Ta3WRu2 (Imma)

The starting structure is a guess, made by putting other elements into another crystal's structure, and relaxing or resizing it with learned potentials.

Method
We optimised the atoms and lattice with plane-wave r2SCAN in our DFT code, keeping the symmetry. We then ran the hybrid HSE06 (our DFT code) on the result. For comparison we relaxed it with PBEsol (our DFT code) and the machine-learned potential PET-OMAD-S.

Computing times, on virtual CPUs of a shared AMD EPYC server
Method | k-points | One run
r2SCAN (our DFT code) | 8×8×8 | 89 s on 2 CPUs
r2SCAN (VASP) | 8×8×8 | not given
PBEsol (our DFT code) | 8×8×8 | 2.2 min on 1 CPU
r2SCAN+D3(BJ)-ATM (our DFT code) | 8×8×8 | 78 s on 1 CPU
HSE06 (our DFT code) | 8×8×8 | 48 s on 16 CPUs
HISS (our DFT code) | 8×8×8 | 52 s on 16 CPUs
PET-OMAD-S | n/a | under 1 s on 1 CPU
One run is the wall time to compute the 12-atom cell from scratch, at fixed geometry with those k-points, plus any analysis of its bands, orbitals and charges, which differs between methods.

HSE06 tends to make a metal's bands too wide and its moments too large, so a GGA is often nearer to measurement. The density of states is a broadened average over interpolated bands, and can be 20% or more from the value at the Fermi level itself.

Structure
Orthorhombic, Imma (No. 74), with a = 4.480 Å, b = 6.381 Å, c = 13.464 Å
Ru 4e (0, 1/4, 0.5034), 4e (0, 3/4, 0.1665)
Ta 4a (0, 0, 0), 8h (0, 0.002, 0.3325)
W 4e (0, 1/4, 0.1645)

Stability
At 0 K, PBEsol finds no imaginary vibration at the zone centre.

Properties
Formation energy (eV/atom): r2SCAN gives −0.350, PBEsol gives −0.292, PET-OMAD-S gives −0.301
Volume per atom (Å³): r2SCAN gives 16.04, PBEsol gives 15.79, PET-OMAD-S gives 15.83
Bulk modulus (GPa): PBEsol gives 273, PET-OMAD-S gives 251
Density of states within 0.4 eV of E_F (states/eV per atom): r2SCAN gives 0.68, HSE06 gives 0.48, PBEsol gives 0.72
Shear modulus (GPa): PBEsol gives 107, PET-OMAD-S gives 97
Debye temperature from elasticity (K): PBEsol gives 341, PET-OMAD-S gives 325
Highest phonon at Γ (cm⁻¹): PBEsol gives 210, PET-OMAD-S gives 213

It has no band gap in r2SCAN, and the states at the Fermi level are mainly Ta d and Ru d. It has none in HSE06 or HISS either.